Relaxed structures from a DFT study of N on O's site in amorphous In-Ga oxide (In:Ga = 2:1)

They can include metastable forms and reference structures, such as a clean host or a free molecule. Learned potentials proposed many of the starting structures, and made any amorphous part.

A periodic cell (Ga24In48O108), relaxed in r2SCAN:
180
Lattice="13.2815 0 0 0 13.2815 0 0 0 13.2815" pbc="T T T"
Ga 6.855 12.08 0.127
In 8.653 1.465 0.236
O 5.66 3.741 0.16
O 8.384 4.741 0.186
O 8.721 12.657 0.173
In 10.084 5.892 0.287
Ga 1.847 2.112 0.422
In 2.988 5.378 0.537
In 0.044 10.948 0.527
In 12.179 0.686 0.562
In 4.886 1.84 0.608
Ga 12.664 4.075 0.586
O 3.054 0.765 0.707
O 4.756 6.592 0.73
In 3.419 8.886 0.688
O 11.995 6.785 0.845
O 5.115 11.998 0.873
O 0.102 2.376 0.988
O 2.164 10.652 0.961
O 10.536 1.719 1.257
O 2.994 3.32 1.29
Ga 7.04 4.194 1.297
In 8.103 8.875 1.355
O 9.956 9.823 1.376
In 11.491 8.553 1.737
O 5.213 9.111 1.657
O 7.47 10.89 1.692
O 11.718 12.189 1.656
O 7.803 2.564 1.845
O 9.476 7.113 1.912
In 9.501 11.802 1.925
O 11.723 4.354 2.155
O 13.033 9.941 2.369
O 2.738 5.518 2.592
O 6.782 5.49 2.571
In 5.514 7.207 2.555
O 2.502 8.459 2.603
O 5.104 1.48 2.665
In 5.55 10.925 2.686
In 10.669 2.713 3.042
In 1.835 10.385 3.106
O 8.916 0.149 3.177
Ga 2.91 3.645 3.174
In 7.075 1.166 3.257
O 7.251 8.21 3.307
Ga 12.207 11.344 3.37
In 11.513 5.832 3.545
O 2.388 1.68 3.567
In 8.381 6.373 3.65
O 3.613 11.479 3.564
Ga 2.709 6.996 3.651
O 11.672 7.858 3.753
In 3.848 0.248 3.88
O 9.706 4.712 3.899
O 0.514 12.093 3.887
O 10.445 11.261 3.974
O 6.207 12.632 3.975
O 12.403 1.93 4.111
O 1.332 3.852 4.237
O 4.349 3.929 4.336
O 4.459 7.064 4.306
Ga 0.913 2.043 4.55
O 5.695 10.095 4.718
O 7.025 2.505 4.853
O 1.409 6.763 4.925
O 9.981 2.136 4.984
In 10.53 9.268 5.039
In 9.703 13.147 5.042
Ga 7.187 8.915 5.118
O 8.971 7.823 5.235
O 1.827 9.823 5.2
O 12.532 10.1 5.169
Ga 5.25 2.643 5.31
O 12.396 5.298 5.375
In 8.599 3.716 5.514
Ga 0.956 5.06 5.53
O 7.325 5.514 5.461
In 5.206 5.558 5.543
Ga 6.668 11.745 5.504
O 8.088 10.517 5.591
Ga 0.704 11.388 5.634
O 4.597 1.009 5.696
In 0.269 8.341 5.672
In 3.771 10.688 5.747
Ga 11.797 1.869 5.894
O 2.378 12.369 5.896
O 11.242 0.175 6.393
O 0.516 1.639 6.359
O 8.215 12.838 6.545
O 11.632 7.708 6.581
O 6.707 8.1 6.74
O 5.178 3.712 6.853
O 9.793 5.106 6.94
Ga 11.489 5.824 6.89
O 3.728 6.037 6.934
O 5.392 11.718 6.872
O 10.306 10.079 6.96
In 8.284 6.71 7.132
O 4.093 9.143 7.072
O 11.723 3.218 7.212
O 1.366 4.416 7.166
Ga 8.854 11.121 7.334
O 0.05 11.77 7.381
O 8.466 2.819 7.502
Ga 3.149 7.681 7.546
O 1.312 8.052 7.547
In 1.61 0.111 7.579
In 4.873 0.295 7.728
In 3.324 4.175 7.966
Ga 10.796 8.67 7.991
Ga 10.107 3.389 8.147
In 5.92 9.527 8.131
O 3.148 1.396 8.178
In 8.525 0.735 8.422
In 0.234 3.001 8.375
In 11.7 12.955 8.436
O 6.447 1.408 8.513
In 6.58 3.531 8.491
O 7.206 5.55 8.503
O 12.211 5.897 8.564
O 7.657 10.587 8.602
O 2.478 11.633 8.635
O 9.454 7.668 8.694
O 9.803 12.135 8.722
O 10.462 1.557 8.963
O 12.232 9.22 8.987
In 0.784 10.516 8.987
O 0.147 0.805 9.126
In 0.203 7.419 9.246
O 3.814 7.365 9.274
O 2.068 3.333 9.449
O 4.777 4.419 9.479
In 5.642 6.417 9.525
O 4.857 10.395 9.636
O 9.901 4.118 9.819
O 4.648 13.23 9.931
O 6.611 8.29 9.985
Ga 3.568 11.713 10.113
O 12.663 3.689 10.252
O 1.309 9.005 10.321
O 12.721 11.58 10.349
O 7.983 0.071 10.354
In 2.959 1.534 10.355
In 8.423 11.368 10.426
In 11.337 5.485 10.492
O 6.794 3.219 10.636
O 1.201 6.288 10.696
In 8.547 7.972 10.702
In 6.251 1.096 10.832
In 11.041 2.392 10.892
O 12.048 7.404 11.03
In 2.817 7.691 11.02
In 11.739 9.637 11.022
O 9.662 9.755 10.966
O 2.163 12.953 11.03
Ga 0.276 13.15 11.119
In 1.409 4.266 11.207
Ga 5.412 9.932 11.304
In 8.339 4.35 11.402
Ga 5.084 4.055 11.498
O 6.218 5.72 11.469
O 9.475 6.253 11.468
O 4.518 2.207 11.59
O 12.027 0.797 11.733
O 3.432 4.975 11.841
O 3.752 10.857 11.806
O 1.611 2.299 11.904
O 9.235 2.46 11.861
O 6.862 10.931 11.881
O 4.649 8.38 12.041
O 11.395 4.484 12.551
In 0.128 7.114 12.625
Ga 5.912 7.089 12.661
O 7.506 7.973 12.865
O 12.543 9.304 12.908
O 6.534 0.739 12.964
O 2.145 7.535 13.037
O 0.536 12.76 13.067
O 0.827 5.043 13.215
In 3.141 12.22 13.184

A periodic cell (Ga24In48NO107, charge +1), relaxed in r2SCAN:
180
Lattice="13.2815 0 0 0 13.2815 0 0 0 13.2815" pbc="T T T"
In 8.633 1.419 0.143
Ga 6.915 12.01 0.096
O 8.75 12.624 0.14
O 8.193 4.756 0.156
In 9.986 5.857 0.272
Ga 1.938 2.183 0.417
In 12.214 0.665 0.479
In 2.918 5.428 0.534
Ga 12.651 4.041 0.619
In 13.193 10.886 0.566
O 2.981 0.694 0.694
O 4.804 6.466 0.749
In 3.37 8.947 0.659
In 5.01 1.142 0.822
O 0.146 2.325 0.918
O 11.945 6.702 0.924
O 2.069 10.651 0.938
O 5.255 12.229 0.982
O 10.539 1.701 1.113
O 3.072 3.365 1.282
In 8.107 8.892 1.278
O 9.971 9.862 1.316
O 7.282 2.367 1.535
O 5.18 9.154 1.616
O 7.486 10.868 1.665
O 11.746 12.211 1.66
Ga 7.591 4.174 1.773
O 9.375 7.18 1.8
In 11.401 8.498 1.76
In 9.517 11.818 1.923
O 12.007 4.19 2.323
O 12.975 9.892 2.399
In 5.528 7.241 2.526
O 2.64 5.543 2.585
O 2.494 8.485 2.584
O 9.292 4.023 2.684
O 6.798 5.514 2.701
In 5.58 10.95 2.704
O 5.018 1.371 2.866
In 10.82 2.5 2.987
O 9.018 0.274 3.112
In 1.821 10.388 3.091
Ga 2.89 3.677 3.154
In 7.079 1.113 3.286
O 7.227 8.286 3.318
Ga 12.199 11.316 3.4
In 11.577 5.781 3.514
O 2.343 1.707 3.563
Ga 2.695 7.023 3.635
O 3.624 11.455 3.562
In 8.391 6.544 3.727
O 11.558 7.838 3.766
N 9.638 4.843 3.89
O 0.532 12.077 3.855
O 10.415 11.287 3.966
O 6.407 12.547 3.968
In 3.644 0.202 4.057
O 12.443 1.775 4.147
O 1.345 3.876 4.281
O 4.334 3.957 4.295
O 4.449 7.083 4.262
Ga 0.912 2.086 4.595
O 7.044 2.597 4.722
O 5.678 10.103 4.748
O 1.414 6.818 4.939
O 10.032 2.127 4.989
In 9.7 13.169 5.033
In 10.513 9.291 5.065
O 12.515 10.127 5.147
Ga 5.261 2.651 5.202
Ga 7.147 8.935 5.173
O 1.817 9.857 5.213
O 8.922 7.907 5.321
O 12.413 5.346 5.394
In 8.626 3.753 5.478
Ga 0.96 5.114 5.538
In 5.192 5.578 5.507
O 7.286 5.554 5.562
Ga 0.72 11.414 5.61
Ga 6.693 11.759 5.563
O 4.697 1.001 5.685
In 0.252 8.372 5.691
O 8.078 10.508 5.662
In 3.782 10.661 5.734
O 2.425 12.444 5.843
Ga 11.784 1.842 5.921
O 11.253 0.132 6.398
O 0.528 1.663 6.407
O 8.226 12.855 6.546
O 11.622 7.74 6.593
O 5.167 3.691 6.784
O 6.658 8.111 6.798
O 9.797 5.143 6.947
Ga 11.488 5.856 6.892
O 3.695 6.038 6.895
O 5.382 11.722 6.898
O 10.342 10.122 6.986
O 4.058 9.158 7.101
O 11.717 3.225 7.2
O 1.329 4.451 7.176
In 8.26 6.723 7.17
O 8.463 2.842 7.446
Ga 8.86 11.123 7.361
O 0.106 11.761 7.351
Ga 3.129 7.674 7.54
In 1.619 0.119 7.588
O 1.295 8.11 7.574
In 4.874 0.328 7.709
In 3.285 4.117 7.859
Ga 10.778 8.684 8.005
O 3.15 1.444 8.145
Ga 10.097 3.417 8.118
In 5.896 9.584 8.126
In 8.534 0.745 8.408
In 0.208 3.018 8.371
In 6.594 3.559 8.381
In 11.7 12.893 8.416
O 6.455 1.426 8.479
O 7.244 5.564 8.595
O 12.194 5.892 8.575
O 7.65 10.597 8.623
O 2.499 11.644 8.623
O 9.428 7.701 8.717
O 9.794 12.138 8.742
O 10.45 1.57 8.929
In 0.827 10.459 8.941
O 12.233 9.196 8.992
O 0.126 0.785 9.117
O 4.732 4.472 9.332
In 0.181 7.407 9.259
O 3.785 7.365 9.274
O 2.054 3.342 9.437
In 5.637 6.481 9.472
O 4.851 10.404 9.663
O 9.876 4.121 9.801
O 4.609 0.01 9.925
O 6.567 8.328 10.038
Ga 3.6 11.723 10.104
O 12.694 11.564 10.24
O 7.972 0.083 10.331
O 12.63 3.679 10.267
O 1.301 8.996 10.348
In 2.979 1.571 10.354
In 8.429 11.385 10.434
O 6.738 3.258 10.532
In 11.3 5.476 10.5
O 1.149 6.276 10.713
In 8.525 7.999 10.721
In 6.245 1.152 10.757
In 10.981 2.387 10.866
In 2.783 7.625 11.036
In 11.736 9.619 11.009
O 9.66 9.766 10.979
O 2.111 12.977 10.96
Ga 0.206 13.15 10.974
O 12.005 7.375 11.053
Ga 4.913 4.099 11.174
In 1.344 4.253 11.195
In 8.254 4.377 11.346
Ga 5.419 9.873 11.304
O 6.105 5.661 11.444
O 9.414 6.232 11.465
O 4.551 2.31 11.618
O 12.001 0.789 11.671
O 9.164 2.499 11.815
O 3.386 5.022 11.813
O 3.788 10.941 11.849
O 1.664 2.308 11.898
O 6.875 10.866 11.885
O 4.593 8.361 12.068
O 11.344 4.464 12.612
Ga 5.875 7.037 12.653
In 0.066 7.085 12.67
O 6.571 0.665 12.795
O 7.449 7.963 12.811
O 12.501 9.234 12.902
O 0.476 12.621 12.934
In 2.699 12.249 12.979
O 2.112 7.511 13.07
O 0.795 5.019 13.202

A periodic cell (Ga24In48NO107, charge +1), relaxed in HSE06:
180
Lattice="13.2815 0 0 0 13.2815 0 0 0 13.2815" pbc="T T T"
Ga 6.956 12.015 0.126
In 8.655 1.425 0.171
O 8.249 4.725 0.151
In 9.997 5.882 0.244
O 8.759 12.64 0.194
Ga 1.94 2.201 0.407
In 12.211 0.665 0.486
In 2.911 5.427 0.534
O 2.983 0.697 0.643
Ga 12.658 4.064 0.609
In 13.169 10.869 0.578
O 4.767 6.526 0.741
In 3.338 8.92 0.709
In 5.01 1.07 0.818
O 0.139 2.333 0.893
O 11.93 6.74 0.864
O 2.056 10.654 0.938
O 5.315 12.22 1.012
O 10.549 1.67 1.167
O 3.047 3.376 1.294
In 8.123 8.882 1.265
O 9.982 9.854 1.305
O 7.345 2.362 1.567
O 5.134 9.162 1.655
O 7.5 10.836 1.683
O 11.753 12.205 1.668
Ga 7.631 4.172 1.769
O 9.368 7.176 1.781
In 11.389 8.482 1.77
In 9.524 11.792 1.95
O 12.014 4.229 2.317
O 12.961 9.871 2.394
In 5.535 7.24 2.522
O 2.633 5.548 2.577
O 2.446 8.487 2.604
O 9.312 4.032 2.713
O 6.821 5.528 2.652
In 5.587 10.943 2.722
O 5.029 1.373 2.834
In 10.863 2.533 2.991
In 1.834 10.404 3.103
O 8.969 0.2 3.15
Ga 2.902 3.683 3.159
In 7.073 1.11 3.296
O 7.221 8.281 3.315
Ga 12.205 11.293 3.397
O 2.367 1.697 3.585
In 11.556 5.764 3.563
Ga 2.686 7.018 3.634
O 3.624 11.47 3.571
In 8.385 6.551 3.718
O 11.515 7.809 3.748
N 9.619 4.85 3.89
O 0.532 12.04 3.863
O 10.439 11.26 3.979
O 6.348 12.567 3.991
In 3.687 0.207 4.055
O 12.471 1.813 4.153
O 4.443 7.063 4.24
O 1.376 3.87 4.3
O 4.354 3.973 4.288
Ga 0.941 2.084 4.614
O 7.044 2.589 4.732
O 5.672 10.107 4.757
O 1.405 6.81 4.935
O 10.048 2.131 4.963
In 9.703 13.168 5.037
In 10.545 9.261 5.067
Ga 5.266 2.676 5.213
Ga 7.153 8.945 5.171
O 1.847 9.853 5.227
O 12.545 10.081 5.158
O 8.927 7.911 5.304
O 12.414 5.327 5.414
In 8.626 3.75 5.47
Ga 0.961 5.11 5.54
In 5.192 5.591 5.511
O 7.279 5.554 5.539
Ga 0.734 11.394 5.62
Ga 6.672 11.762 5.569
O 4.668 1.044 5.689
In 0.301 8.37 5.732
O 8.062 10.526 5.655
In 3.793 10.668 5.766
Ga 11.792 1.848 5.913
O 2.413 12.426 5.865
O 11.258 0.138 6.375
O 0.533 1.662 6.415
O 8.237 12.858 6.545
O 11.649 7.73 6.591
O 5.153 3.705 6.795
O 6.672 8.113 6.783
O 9.802 5.14 6.946
Ga 11.49 5.854 6.908
O 3.717 6.057 6.906
O 5.357 11.773 6.885
O 10.326 10.095 6.972
O 4.081 9.171 7.142
O 11.718 3.203 7.215
O 1.343 4.445 7.172
In 8.251 6.717 7.152
Ga 8.854 11.113 7.343
O 8.463 2.842 7.431
O 0.093 11.749 7.354
In 1.603 0.106 7.591
Ga 3.153 7.683 7.571
O 1.316 8.065 7.586
In 4.864 0.361 7.7
In 3.287 4.158 7.871
Ga 10.786 8.672 7.992
Ga 10.089 3.41 8.111
O 3.12 1.408 8.163
In 5.916 9.509 8.193
In 8.518 0.734 8.398
In 0.219 3.018 8.364
In 6.595 3.552 8.38
In 11.677 12.893 8.384
O 6.453 1.437 8.475
O 7.221 5.543 8.542
O 12.198 5.9 8.585
O 7.64 10.593 8.6
O 2.469 11.635 8.642
O 9.437 7.684 8.687
O 9.789 12.126 8.721
O 10.42 1.555 8.919
O 12.227 9.189 8.997
In 0.791 10.489 8.976
O 0.083 0.773 9.097
O 4.735 4.458 9.341
O 3.804 7.348 9.297
In 0.184 7.41 9.267
O 2.056 3.35 9.425
In 5.647 6.439 9.482
O 4.881 10.415 9.698
O 9.896 4.102 9.803
O 4.608 0.028 9.916
O 6.61 8.248 9.956
Ga 3.612 11.749 10.069
O 12.658 11.563 10.241
O 7.941 0.055 10.3
O 12.638 3.67 10.257
O 1.309 9.007 10.324
In 2.973 1.58 10.351
In 8.398 11.364 10.401
O 6.765 3.268 10.533
In 11.315 5.458 10.501
O 1.176 6.294 10.706
In 8.528 7.968 10.683
In 6.247 1.157 10.759
In 10.991 2.367 10.832
O 9.632 9.75 10.948
O 2.062 13.012 10.946
Ga 0.168 13.154 10.948
O 12.011 7.362 11.04
In 2.785 7.674 11.028
In 11.699 9.612 10.998
Ga 4.912 4.101 11.184
In 1.361 4.274 11.183
In 8.297 4.331 11.362
O 9.408 6.218 11.446
Ga 5.346 10.002 11.402
O 6.071 5.671 11.463
O 4.563 2.309 11.573
O 12.003 0.804 11.684
O 9.204 2.465 11.829
O 3.382 4.994 11.837
O 3.769 11.041 11.838
O 1.685 2.347 11.894
O 6.878 10.89 11.906
O 4.584 8.428 12.074
O 11.35 4.482 12.609
In 0.071 7.104 12.65
Ga 5.85 7.077 12.64
O 6.581 0.681 12.798
O 7.436 7.972 12.808
O 12.514 9.257 12.852
O 0.431 12.596 12.929
O 2.109 7.53 13.049
In 2.592 12.266 12.95
O 0.794 5.041 13.189

A periodic cell (Ga24In48O108), relaxed in HSE06:
180
Lattice="13.2815 0 0 0 13.2815 0 0 0 13.2815" pbc="T T T"
Ga 6.864 12.096 0.141
In 8.682 1.474 0.249
O 5.655 3.749 0.157
O 8.412 4.706 0.164
O 8.712 12.681 0.226
In 10.062 5.928 0.254
Ga 1.856 2.13 0.41
In 2.986 5.364 0.54
In 0.056 10.938 0.524
In 12.185 0.688 0.562
In 4.916 1.843 0.588
Ga 12.666 4.093 0.587
O 3.079 0.79 0.653
O 4.719 6.633 0.73
In 3.384 8.837 0.743
O 11.967 6.809 0.827
O 5.131 11.995 0.898
O 0.102 2.38 0.956
O 2.168 10.642 0.988
O 10.553 1.718 1.29
O 2.99 3.323 1.301
Ga 7.051 4.197 1.273
In 8.106 8.876 1.342
O 9.951 9.83 1.38
In 11.483 8.564 1.727
O 5.16 9.114 1.701
O 7.463 10.875 1.695
O 11.714 12.203 1.652
O 7.769 2.546 1.812
O 9.43 7.126 1.864
In 9.493 11.791 1.945
O 11.799 4.359 2.199
O 13.023 9.948 2.361
O 6.805 5.513 2.526
O 5.124 1.463 2.634
O 2.712 5.512 2.584
In 5.524 7.206 2.551
O 2.448 8.45 2.629
In 5.55 10.918 2.703
In 10.751 2.723 3.051
In 1.835 10.386 3.138
O 8.897 0.119 3.199
Ga 2.919 3.645 3.178
In 7.081 1.168 3.252
O 7.244 8.218 3.306
Ga 12.207 11.36 3.34
O 2.411 1.67 3.575
In 11.522 5.831 3.57
In 8.386 6.394 3.631
O 3.607 11.497 3.577
Ga 2.698 6.98 3.653
O 11.611 7.848 3.715
In 3.888 0.256 3.864
O 9.711 4.741 3.886
O 0.51 12.056 3.91
O 10.473 11.252 3.987
O 6.202 12.639 3.974
O 12.444 1.929 4.121
O 1.371 3.836 4.276
O 4.375 3.935 4.316
O 4.453 7.029 4.281
Ga 0.952 2.031 4.575
O 5.686 10.105 4.73
O 7.034 2.513 4.834
O 1.401 6.749 4.929
O 10.008 2.158 4.957
In 10.566 9.247 5.039
In 9.704 13.155 5.041
Ga 7.193 8.929 5.12
O 8.973 7.833 5.221
O 1.853 9.813 5.22
O 12.564 10.042 5.202
Ga 5.263 2.655 5.302
O 12.398 5.292 5.39
O 7.324 5.515 5.434
In 8.609 3.724 5.489
Ga 0.954 5.051 5.543
In 5.21 5.555 5.541
Ga 6.645 11.748 5.505
O 8.071 10.539 5.591
O 4.594 1.031 5.681
In 0.32 8.33 5.73
Ga 0.694 11.357 5.66
In 3.769 10.697 5.785
Ga 11.82 1.873 5.892
O 2.346 12.337 5.941
O 11.247 0.181 6.362
O 0.526 1.633 6.368
O 8.233 12.847 6.544
O 11.653 7.698 6.584
O 6.72 8.114 6.735
O 5.166 3.711 6.848
O 9.797 5.106 6.932
Ga 11.489 5.824 6.905
O 3.759 6.045 6.947
O 10.289 10.054 6.946
O 5.368 11.768 6.859
In 8.275 6.71 7.111
O 4.11 9.15 7.108
O 11.728 3.203 7.223
O 1.373 4.408 7.173
Ga 8.849 11.115 7.32
O 0.023 11.748 7.406
O 8.464 2.825 7.475
In 1.589 0.087 7.605
Ga 3.175 7.681 7.577
O 1.334 7.993 7.57
In 4.86 0.33 7.716
In 3.326 4.193 7.97
Ga 10.802 8.662 7.981
Ga 10.099 3.387 8.131
O 3.12 1.37 8.185
In 5.928 9.485 8.183
In 8.508 0.729 8.402
In 0.243 2.988 8.377
In 11.676 12.96 8.39
O 6.445 1.421 8.497
In 6.58 3.531 8.477
O 7.18 5.539 8.45
O 12.202 5.908 8.582
O 7.648 10.588 8.587
O 9.453 7.66 8.664
O 2.451 11.608 8.652
O 9.805 12.124 8.705
O 10.431 1.546 8.939
O 12.219 9.206 9.006
In 0.753 10.535 9.039
O 0.091 0.8 9.088
O 3.825 7.346 9.301
In 0.199 7.418 9.263
O 2.07 3.338 9.442
O 4.782 4.404 9.474
In 5.647 6.387 9.521
O 4.873 10.413 9.666
O 9.921 4.1 9.814
O 6.637 8.228 9.924
O 4.647 13.253 9.915
Ga 3.561 11.752 10.1
O 7.96 0.052 10.316
O 12.662 3.672 10.251
O 1.312 8.997 10.308
In 2.961 1.551 10.359
In 8.397 11.354 10.4
O 12.715 11.546 10.407
In 11.349 5.463 10.503
O 6.821 3.232 10.623
O 1.207 6.293 10.699
In 8.547 7.951 10.66
In 6.254 1.103 10.816
In 11.057 2.347 10.843
O 9.636 9.743 10.945
O 12.047 7.388 11.042
In 2.811 7.713 11.022
In 11.707 9.622 11.032
O 2.126 12.997 10.977
Ga 0.266 13.121 11.14
In 1.425 4.282 11.199
In 8.386 4.299 11.398
O 9.46 6.242 11.444
Ga 5.357 10.021 11.368
Ga 5.086 4.066 11.5
O 6.17 5.741 11.476
O 4.54 2.219 11.564
O 12.041 0.795 11.741
O 3.73 10.944 11.803
O 1.638 2.34 11.902
O 9.286 2.427 11.864
O 3.426 4.965 11.856
O 6.858 10.957 11.894
O 4.627 8.437 12.051
O 11.395 4.524 12.57
In 0.119 7.106 12.63
Ga 5.879 7.123 12.648
O 6.535 0.736 12.937
O 7.476 7.987 12.865
O 12.535 9.319 12.9
O 2.124 7.552 13.022
O 0.537 12.748 13.082
O 0.827 5.056 13.211
In 3.171 12.207 13.267

A periodic cell (Ga24In48NO107, net moment 1 μB), relaxed in r2SCAN:
180
Lattice="13.2815 0 0 0 13.2815 0 0 0 13.2815" pbc="T T T"
Ga 6.849 12.095 0.116
In 8.653 1.49 0.24
O 5.645 3.763 0.153
O 8.385 4.744 0.175
O 8.713 12.68 0.167
In 10.071 5.925 0.257
Ga 1.837 2.105 0.402
In 12.153 0.692 0.538
Ga 12.664 4.07 0.547
In 2.983 5.381 0.527
In 0.043 10.963 0.507
In 4.878 1.856 0.597
O 3.05 0.768 0.692
O 4.754 6.591 0.73
In 3.412 8.895 0.668
O 11.992 6.796 0.871
O 2.159 10.662 0.944
O 5.112 12.011 0.867
O 0.092 2.368 0.951
O 10.528 1.727 1.282
O 2.978 3.321 1.276
Ga 7.03 4.215 1.285
In 8.091 8.892 1.332
O 9.941 9.849 1.334
O 5.209 9.118 1.641
O 11.706 12.202 1.642
In 11.482 8.593 1.707
O 7.46 10.903 1.682
O 7.774 2.58 1.838
O 9.451 7.146 1.874
In 9.49 11.817 1.915
O 11.797 4.342 2.142
O 13.03 9.967 2.353
In 5.52 7.22 2.547
O 2.703 5.517 2.578
O 6.801 5.511 2.568
O 2.492 8.466 2.581
O 5.085 1.487 2.651
In 5.542 10.93 2.676
In 10.733 2.722 3.068
In 1.825 10.391 3.09
O 8.885 0.139 3.179
In 7.055 1.165 3.236
Ga 2.889 3.646 3.161
O 7.25 8.229 3.304
Ga 12.204 11.368 3.354
In 11.577 5.879 3.466
O 2.378 1.682 3.563
Ga 2.698 7.003 3.627
O 3.601 11.48 3.55
In 8.394 6.416 3.664
O 11.668 7.903 3.724
In 3.839 0.249 3.866
N 9.747 4.716 3.895
O 0.51 12.108 3.88
O 10.442 11.269 3.959
O 6.175 12.642 3.971
O 12.415 1.906 4.133
O 1.33 3.849 4.25
O 4.332 3.934 4.32
O 4.444 7.067 4.283
Ga 0.922 2.041 4.575
O 5.686 10.104 4.71
O 6.979 2.473 4.854
O 1.402 6.775 4.907
O 9.977 2.104 5.005
In 10.53 9.287 5.031
In 9.694 13.147 5.039
Ga 7.18 8.934 5.118
O 8.957 7.858 5.244
O 1.821 9.827 5.181
O 12.529 10.116 5.163
Ga 5.207 2.641 5.308
O 12.396 5.33 5.343
In 8.538 3.684 5.482
Ga 0.949 5.075 5.524
O 7.291 5.522 5.468
In 5.183 5.564 5.527
Ga 6.655 11.76 5.497
O 8.079 10.539 5.584
Ga 0.695 11.393 5.624
O 4.557 1.009 5.696
In 0.264 8.354 5.659
In 3.76 10.693 5.732
Ga 11.785 1.848 5.908
O 2.366 12.368 5.894
O 11.252 0.143 6.388
O 0.517 1.64 6.384
O 8.205 12.851 6.546
O 11.621 7.728 6.56
O 6.695 8.117 6.738
O 5.151 3.717 6.846
O 9.785 5.114 6.873
Ga 11.48 5.842 6.854
O 3.706 6.051 6.915
O 5.383 11.722 6.868
O 10.299 10.095 6.955
In 8.265 6.713 7.118
O 4.08 9.155 7.062
O 11.718 3.226 7.195
O 1.348 4.438 7.165
Ga 8.844 11.132 7.332
O 0.049 11.76 7.382
O 8.443 2.839 7.484
Ga 3.137 7.695 7.536
O 1.299 8.069 7.54
In 1.604 0.097 7.587
In 4.864 0.296 7.727
In 3.309 4.202 7.963
Ga 10.783 8.677 7.978
Ga 10.094 3.4 8.112
In 5.907 9.548 8.115
O 3.136 1.383 8.182
In 8.51 0.744 8.412
In 0.229 2.999 8.36
In 11.695 12.933 8.432
O 6.434 1.419 8.505
In 6.562 3.543 8.481
O 7.204 5.559 8.508
O 12.182 5.913 8.541
O 7.648 10.596 8.598
O 2.475 11.626 8.637
O 9.439 7.672 8.676
O 9.793 12.138 8.725
O 10.447 1.564 8.926
O 12.218 9.215 8.981
In 0.783 10.504 8.981
O 0.133 0.793 9.134
In 0.188 7.419 9.233
O 3.804 7.369 9.261
O 2.063 3.333 9.434
O 4.769 4.436 9.47
In 5.638 6.434 9.518
O 4.85 10.4 9.629
O 9.889 4.124 9.789
O 4.646 13.232 9.934
O 6.596 8.31 9.985
Ga 3.564 11.714 10.115
O 12.652 3.688 10.233
O 7.976 0.084 10.346
In 2.957 1.532 10.349
O 1.296 8.997 10.32
O 12.715 11.572 10.341
In 8.418 11.379 10.421
In 11.328 5.485 10.473
O 6.786 3.228 10.626
O 1.19 6.283 10.672
In 8.535 7.983 10.685
In 6.245 1.107 10.827
In 11.025 2.384 10.852
O 12.039 7.401 11.033
In 2.806 7.678 11.011
In 11.731 9.637 11.015
O 9.655 9.76 10.956
O 2.16 12.95 11.028
Ga 0.266 13.154 11.101
In 1.405 4.268 11.189
Ga 5.417 9.921 11.288
In 8.334 4.356 11.387
O 9.462 6.261 11.445
Ga 5.078 4.068 11.487
O 6.213 5.728 11.458
O 4.511 2.222 11.582
O 12.004 0.795 11.71
O 3.426 4.992 11.827
O 3.756 10.849 11.804
O 1.606 2.301 11.885
O 9.239 2.472 11.856
O 6.857 10.939 11.874
O 4.638 8.376 12.03
O 11.387 4.517 12.534
In 0.116 7.11 12.625
Ga 5.903 7.091 12.655
O 7.493 7.983 12.845
O 12.533 9.308 12.906
O 6.527 0.756 12.958
O 2.134 7.534 13.028
O 0.518 12.776 13.049
O 0.824 5.047 13.188
In 3.148 12.224 13.171
